Relaxed structures from a DFT study of cyclo[CH(SiCl)CHCHCHCH] adsorbed on Ni/Si-terminated NiSi(111)

They can include metastable forms and reference structures, such as a clean host or a free molecule. Learned potentials proposed many of the starting structures, and made any amorphous part.

A slab (C5ClH5Ni42Si49), relaxed in rev-vdW-DF2 with the first 51 atoms held:
102
Lattice="12.2077 0 0 -3.6401 9.4845 0 0 0 25" pbc="T T F"
Si 10.925 0.632 6
Si 5.643 3.794 6
Si 0.36 6.955 6
Ni 10.224 2.833 6.214
Ni 4.942 5.995 6.214
Ni -0.341 9.156 6.214
Si 5.426 0.475 6.349
Si 0.144 3.637 6.349
Si 7.069 6.798 6.349
Si 1.746 1.488 6.425
Si 8.671 4.65 6.425
Si 3.389 7.811 6.425
Ni 3.874 2.291 6.56
Ni -1.409 5.453 6.56
Ni 5.516 8.614 6.56
Si 8.455 1.331 6.774
Si 3.172 4.492 6.774
Si -2.11 7.654 6.774
Ni 6.365 2.25 7.511
Ni 1.083 5.412 7.511
Ni 8.008 8.573 7.511
Ni -0.119 1.743 7.78
Ni 6.806 4.905 7.78
Ni 1.523 8.066 7.78
Si 9.998 2.662 8.517
Si 4.716 5.824 8.517
Si -0.567 8.985 8.517
Ni 2.372 1.702 8.731
Ni 9.297 4.863 8.731
Ni 4.015 8.025 8.731
Si 6.102 0.357 8.942
Si 4.499 2.505 8.866
Si 0.82 3.518 8.942
Si -0.783 5.667 8.866
Si 7.745 6.68 8.942
Si 6.142 8.828 8.866
Ni 8.229 1.16 9.077
Ni 2.947 4.321 9.077
Ni -2.336 7.483 9.077
Si 0.603 0.2 9.291
Si 7.528 3.361 9.291
Si 2.246 6.522 9.291
Ni 10.721 1.119 10.028
Ni 5.438 4.28 10.028
Ni 0.156 7.441 10.028
Ni 4.236 0.612 10.296
Ni -1.046 3.773 10.296
Ni 5.879 6.934 10.296
Si 2.147 1.531 11.033
Si 9.072 4.692 11.033
Si 3.789 7.854 11.033
Ni 1.445 3.721 11.207
Ni 8.356 6.884 11.237
Ni 6.676 0.585 11.444
Si 8.865 1.347 11.391
Si 5.168 2.403 11.393
Si 3.563 4.521 11.412
Si -1.702 7.642 11.412
Si 6.859 8.708 11.429
Ni 7.335 3.152 11.524
Si -0.119 5.524 11.461
Ni 0.411 0.003 11.577
Ni 2.022 6.335 11.585
Si -0.287 2.23 11.791
Si 6.619 5.373 11.814
Si 1.311 8.524 11.821
Ni 9.787 3.133 12.548
Ni -0.817 9.424 12.562
Ni 4.407 6.256 12.658
Ni 4.96 8.906 12.709
Ni 3.333 2.589 12.832
Ni -2.019 5.757 12.835
Ni 5.848 2.549 13.589
Si 1.304 3.451 13.618
Si 8.177 6.654 13.632
Ni 0.405 5.659 13.661
Ni 7.388 8.852 13.656
Si 7.932 3.463 13.834
Si 0.942 0.081 13.944
Si 4.437 0.868 13.924
Si 9.596 1.202 13.954
Ni -0.467 1.873 13.987
Si 4.327 4.262 14.048
Si 2.48 6.415 14.031
Ni 0.987 8.141 14.041
Si 7.212 0.794 14.068
Ni 6.438 5.139 14.064
Si -1.16 7.5 14.068
Si 5.735 7.364 14.244
Si -1.073 4.063 14.257
Si 2.631 8.742 15.566
C 4.081 4.903 15.835
C 5.439 5.601 15.91
C 3.029 6.009 15.85
C 5.177 7.117 16.036
H 2.105 5.744 16.386
C 3.682 7.305 16.374
H 3.948 4.108 16.586
H 6.17 5.168 16.602
H 5.852 7.624 16.741
Cl 5.475 0.293 17.241
H 3.562 7.408 17.468

A slab (C5ClH5Ni42Si49), relaxed in rev-vdW-DF2 with the first 51 atoms held:
102
Lattice="12.2077 0 0 -3.6401 9.4845 0 0 0 25" pbc="T T F"
Si 10.925 0.632 6
Si 5.643 3.794 6
Si 0.36 6.955 6
Ni 10.224 2.833 6.214
Ni 4.942 5.995 6.214
Ni -0.341 9.156 6.214
Si 5.426 0.475 6.349
Si 0.144 3.637 6.349
Si 7.069 6.798 6.349
Si 1.746 1.488 6.425
Si 8.671 4.65 6.425
Si 3.389 7.811 6.425
Ni 3.874 2.291 6.56
Ni -1.409 5.453 6.56
Ni 5.516 8.614 6.56
Si 8.455 1.331 6.774
Si 3.172 4.492 6.774
Si -2.11 7.654 6.774
Ni 6.365 2.25 7.511
Ni 1.083 5.412 7.511
Ni 8.008 8.573 7.511
Ni -0.119 1.743 7.78
Ni 6.806 4.905 7.78
Ni 1.523 8.066 7.78
Si 9.998 2.662 8.517
Si 4.716 5.824 8.517
Si -0.567 8.985 8.517
Ni 2.372 1.702 8.731
Ni 9.297 4.863 8.731
Ni 4.015 8.025 8.731
Si 6.102 0.357 8.942
Si 4.499 2.505 8.866
Si 0.82 3.518 8.942
Si -0.783 5.667 8.866
Si 7.745 6.68 8.942
Si 6.142 8.828 8.866
Ni 8.229 1.16 9.077
Ni 2.947 4.321 9.077
Ni -2.336 7.483 9.077
Si 0.603 0.2 9.291
Si 7.528 3.361 9.291
Si 2.246 6.522 9.291
Ni 10.721 1.119 10.028
Ni 5.438 4.28 10.028
Ni 0.156 7.441 10.028
Ni 4.236 0.612 10.296
Ni -1.046 3.773 10.296
Ni 5.879 6.934 10.296
Si 2.147 1.531 11.033
Si 9.072 4.692 11.033
Si 3.789 7.854 11.033
Ni 6.724 0.567 11.201
Ni 1.441 3.736 11.242
Ni 8.357 6.878 11.262
Si 8.844 1.368 11.39
Si 3.59 4.529 11.433
Si -1.701 7.674 11.421
Si 6.808 8.704 11.412
Si 5.185 2.369 11.506
Si -0.116 5.54 11.489
Ni 0.389 0 11.577
Ni 7.319 3.189 11.583
Ni 2.021 6.337 11.59
Si -0.295 2.228 11.806
Si 6.552 5.388 11.796
Si 1.337 8.557 11.789
Ni -0.761 9.478 12.536
Ni 9.74 3.13 12.593
Ni 4.443 6.32 12.623
Ni 4.951 8.91 12.785
Ni 3.292 2.631 12.861
Ni -2.038 5.786 12.857
Si 6.585 0.288 13.584
Si 1.229 3.482 13.626
Si 8.115 6.549 13.619
Ni 7.461 8.839 13.637
Ni 5.839 2.605 13.719
Ni 0.397 5.7 13.728
Si 1 0.092 13.905
Si 9.55 1.167 13.874
Ni 6.317 5.155 14.006
Si 2.522 6.422 13.968
Si -1.085 7.581 14.024
Ni 1.114 8.233 13.979
Ni -0.453 1.873 14.052
Si 7.97 3.628 14.093
Si 4.184 4.395 14.052
Si 4.281 0.98 14.208
Si -1.182 4.133 14.28
Si 5.743 7.389 14.409
C 8.926 1.533 15.672
C 8.861 3.075 15.766
Si 7.012 8.825 15.843
H 7.987 1.028 15.935
C 11.154 2.174 16.029
C 10.345 3.499 15.954
C 10.159 1.091 16.477
H -0.126 2.242 16.611
H 8.242 3.42 16.611
H 10.472 4.173 16.817
Cl 8.287 7.917 17.223
H 9.983 1.102 17.572

A slab (C5ClH5Ni42Si49), relaxed in rev-vdW-DF2 with the first 51 atoms held:
102
Lattice="12.2077 0 0 -3.6401 9.4845 0 0 0 25" pbc="T T F"
Si 10.925 0.632 6
Si 5.643 3.794 6
Si 0.36 6.955 6
Ni 10.224 2.833 6.214
Ni 4.942 5.995 6.214
Ni -0.341 9.156 6.214
Si 5.426 0.475 6.349
Si 0.144 3.637 6.349
Si 7.069 6.798 6.349
Si 1.746 1.488 6.425
Si 8.671 4.65 6.425
Si 3.389 7.811 6.425
Ni 3.874 2.291 6.56
Ni -1.409 5.453 6.56
Ni 5.516 8.614 6.56
Si 8.455 1.331 6.774
Si 3.172 4.492 6.774
Si -2.11 7.654 6.774
Ni 6.365 2.25 7.511
Ni 1.083 5.412 7.511
Ni 8.008 8.573 7.511
Ni -0.119 1.743 7.78
Ni 6.806 4.905 7.78
Ni 1.523 8.066 7.78
Si 9.998 2.662 8.517
Si 4.716 5.824 8.517
Si -0.567 8.985 8.517
Ni 2.372 1.702 8.731
Ni 9.297 4.863 8.731
Ni 4.015 8.025 8.731
Si 6.102 0.357 8.942
Si 4.499 2.505 8.866
Si 0.82 3.518 8.942
Si -0.783 5.667 8.866
Si 7.745 6.68 8.942
Si 6.142 8.828 8.866
Ni 8.229 1.16 9.077
Ni 2.947 4.321 9.077
Ni -2.336 7.483 9.077
Si 0.603 0.2 9.291
Si 7.528 3.361 9.291
Si 2.246 6.522 9.291
Ni 10.721 1.119 10.028
Ni 5.438 4.28 10.028
Ni 0.156 7.441 10.028
Ni 4.236 0.612 10.296
Ni -1.046 3.773 10.296
Ni 5.879 6.934 10.296
Si 2.147 1.531 11.033
Si 9.072 4.692 11.033
Si 3.789 7.854 11.033
Ni 6.725 0.57 11.238
Ni 1.443 3.714 11.241
Si 8.864 1.33 11.402
Si 3.585 4.492 11.418
Si -0.086 5.539 11.389
Ni 8.328 6.889 11.39
Si -1.737 7.664 11.411
Si 5.174 2.37 11.467
Si 6.846 8.717 11.485
Ni 0.412 0.019 11.601
Ni 7.31 3.154 11.587
Ni 2.052 6.326 11.555
Si -0.343 2.226 11.777
Si 6.611 5.348 11.758
Si 1.368 8.545 11.789
Ni 9.745 3.116 12.53
Ni 4.512 6.279 12.525
Ni -0.804 9.416 12.586
Ni 3.271 2.587 12.835
Ni -1.939 5.714 12.776
Ni 4.958 8.946 12.845
Si 6.547 0.274 13.64
Si 1.254 3.39 13.608
Ni 0.525 5.605 13.575
Ni 5.708 2.498 13.699
Ni 7.514 8.977 13.777
Si 2.627 6.32 13.916
Si 6.056 7.226 13.931
Si -0.918 7.425 13.934
Si 1.103 0.551 14.017
Ni -0.62 1.988 13.96
Si 7.838 3.157 13.957
Si 4.208 4.361 14.04
Ni 6.411 4.963 13.958
Ni 1.225 8.146 14.015
Si 9.459 1.237 14.05
Si 8.431 6.059 14.064
Si 4.149 0.932 14.241
Si -1.097 4.151 14.249
Si 8.322 7.888 15.573
C 1.824 0.427 15.848
C -1.122 7.646 15.826
C 0.167 8.456 15.847
C 3.368 0.442 15.912
H -1.047 6.637 16.262
H 1.364 1.254 16.408
C -2.248 8.52 16.354
H 0.95 8.146 16.552
H 3.765 0.984 16.784
Cl 6.984 7.558 17.171
H -2.323 8.488 17.457

A slab (C5ClH5Ni42Si49), relaxed in rev-vdW-DF2 with the first 51 atoms held:
102
Lattice="12.2077 0 0 -3.6401 9.4845 0 0 0 25" pbc="T T F"
Si 10.925 0.632 6
Si 5.643 3.794 6
Si 0.36 6.955 6
Ni 10.224 2.833 6.214
Ni 4.942 5.995 6.214
Ni -0.341 9.156 6.214
Si 5.426 0.475 6.349
Si 0.144 3.637 6.349
Si 7.069 6.798 6.349
Si 1.746 1.488 6.425
Si 8.671 4.65 6.425
Si 3.389 7.811 6.425
Ni 3.874 2.291 6.56
Ni -1.409 5.453 6.56
Ni 5.516 8.614 6.56
Si 8.455 1.331 6.774
Si 3.172 4.492 6.774
Si -2.11 7.654 6.774
Ni 6.365 2.25 7.511
Ni 1.083 5.412 7.511
Ni 8.008 8.573 7.511
Ni -0.119 1.743 7.78
Ni 6.806 4.905 7.78
Ni 1.523 8.066 7.78
Si 9.998 2.662 8.517
Si 4.716 5.824 8.517
Si -0.567 8.985 8.517
Ni 2.372 1.702 8.731
Ni 9.297 4.863 8.731
Ni 4.015 8.025 8.731
Si 6.102 0.357 8.942
Si 4.499 2.505 8.866
Si 0.82 3.518 8.942
Si -0.783 5.667 8.866
Si 7.745 6.68 8.942
Si 6.142 8.828 8.866
Ni 8.229 1.16 9.077
Ni 2.947 4.321 9.077
Ni -2.336 7.483 9.077
Si 0.603 0.2 9.291
Si 7.528 3.361 9.291
Si 2.246 6.522 9.291
Ni 10.721 1.119 10.028
Ni 5.438 4.28 10.028
Ni 0.156 7.441 10.028
Ni 4.236 0.612 10.296
Ni -1.046 3.773 10.296
Ni 5.879 6.934 10.296
Si 2.147 1.531 11.033
Si 9.072 4.692 11.033
Si 3.789 7.854 11.033
Ni 6.714 0.57 11.241
Ni 1.446 3.73 11.221
Ni 8.374 6.894 11.239
Si 8.857 1.322 11.415
Si 3.577 4.504 11.42
Si -0.12 5.542 11.43
Si -1.701 7.69 11.418
Si 5.17 2.378 11.477
Si 6.836 8.687 11.52
Ni 0.395 0.028 11.579
Ni 7.303 3.163 11.582
Ni 2.027 6.347 11.586
Si -0.322 2.23 11.759
Si 6.628 5.388 11.786
Si 1.335 8.556 11.763
Ni 9.736 3.125 12.524
Ni 4.524 6.286 12.527
Ni -0.832 9.44 12.641
Ni 3.282 2.581 12.843
Ni -1.981 5.764 12.842
Ni 4.941 8.922 12.869
Si 6.529 0.282 13.646
Si 1.257 3.4 13.579
Ni 0.481 5.614 13.606
Si 8.233 6.62 13.643
Ni 5.7 2.475 13.72
Ni 7.456 8.867 13.766
Ni -0.59 1.885 13.91
Si 7.837 3.165 13.942
Si 2.631 6.24 13.915
Si 9.464 1.222 14.046
Si 4.248 4.355 14.022
Ni 6.448 5.012 13.976
Si -1.181 7.54 14.031
Ni 1.259 8.083 13.958
Si 1.029 0.261 14.192
Si -1.091 4.071 14.179
Si 5.895 7.236 14.218
Si 4.115 0.878 14.326
Si 0.26 7.672 15.898
C 1.731 0.922 15.955
H 1.335 1.948 15.985
C 3.278 0.901 16.085
H 3.61 1.831 16.58
C -0.084 9.179 17.021
C 1.242 0.097 17.093
Cl 0.322 5.969 17.116
H 0.185 0.019 17.352
C -1.393 8.931 17.709
H 0.779 9.328 17.69
H -1.501 8.236 18.542

A slab (C5ClH5Ni42Si49), relaxed in rev-vdW-DF2 with the first 51 atoms held:
102
Lattice="12.2077 0 0 -3.6401 9.4845 0 0 0 25" pbc="T T F"
Si 10.925 0.632 6
Si 5.643 3.794 6
Si 0.36 6.955 6
Ni 10.224 2.833 6.214
Ni 4.942 5.995 6.214
Ni -0.341 9.156 6.214
Si 5.426 0.475 6.349
Si 0.144 3.637 6.349
Si 7.069 6.798 6.349
Si 1.746 1.488 6.425
Si 8.671 4.65 6.425
Si 3.389 7.811 6.425
Ni 3.874 2.291 6.56
Ni -1.409 5.453 6.56
Ni 5.516 8.614 6.56
Si 8.455 1.331 6.774
Si 3.172 4.492 6.774
Si -2.11 7.654 6.774
Ni 6.365 2.25 7.511
Ni 1.083 5.412 7.511
Ni 8.008 8.573 7.511
Ni -0.119 1.743 7.78
Ni 6.806 4.905 7.78
Ni 1.523 8.066 7.78
Si 9.998 2.662 8.517
Si 4.716 5.824 8.517
Si -0.567 8.985 8.517
Ni 2.372 1.702 8.731
Ni 9.297 4.863 8.731
Ni 4.015 8.025 8.731
Si 6.102 0.357 8.942
Si 4.499 2.505 8.866
Si 0.82 3.518 8.942
Si -0.783 5.667 8.866
Si 7.745 6.68 8.942
Si 6.142 8.828 8.866
Ni 8.229 1.16 9.077
Ni 2.947 4.321 9.077
Ni -2.336 7.483 9.077
Si 0.603 0.2 9.291
Si 7.528 3.361 9.291
Si 2.246 6.522 9.291
Ni 10.721 1.119 10.028
Ni 5.438 4.28 10.028
Ni 0.156 7.441 10.028
Ni 4.236 0.612 10.296
Ni -1.046 3.773 10.296
Ni 5.879 6.934 10.296
Si 2.147 1.531 11.033
Si 9.072 4.692 11.033
Si 3.789 7.854 11.033
Ni 1.451 3.725 11.185
Ni 8.375 6.892 11.207
Ni 6.717 0.57 11.288
Si 8.866 1.336 11.437
Si 5.171 2.382 11.428
Si 3.575 4.535 11.406
Si -1.709 7.656 11.406
Si -0.099 5.531 11.469
Si 6.823 8.691 11.494
Ni 0.384 0.037 11.595
Ni 7.314 3.171 11.576
Ni 2.038 6.335 11.587
Si -0.31 2.25 11.832
Si 6.62 5.398 11.768
Si 1.32 8.551 11.785
Ni 9.784 3.138 12.538
Ni -0.797 9.438 12.478
Ni 4.43 6.268 12.665
Ni 3.303 2.621 12.758
Ni -1.989 5.773 12.835
Ni 4.939 8.918 12.877
Si 1.303 3.6 13.527
Ni 5.74 2.411 13.645
Si 8.213 6.605 13.602
Si 6.5 0.197 13.678
Ni 0.448 5.76 13.69
Ni 7.383 8.852 13.726
Si 7.861 3.106 13.947
Ni 6.496 4.977 13.925
Si 9.573 1.244 14.044
Si 4.335 4.233 14.022
Si -1.103 7.566 14.048
Ni 1.021 8.299 13.968
Si -2.665 9.467 13.963
Ni -0.392 1.894 14.069
Si 2.565 6.646 14.069
Si -1.077 4.104 14.224
Si 5.889 7.196 14.25
Si 3.942 1 14.308
Si 1.938 1.92 15.386
C 3.617 4.536 15.786
C 2.991 5.956 15.87
H 3.669 6.697 16.332
C 2.587 3.559 16.39
H 4.533 4.5 16.401
C 1.723 5.743 16.619
C 1.496 4.438 16.888
H 1.055 6.56 16.897
Cl 1.124 0.995 17.166
H 3.031 2.969 17.213
H 0.628 4.051 17.424
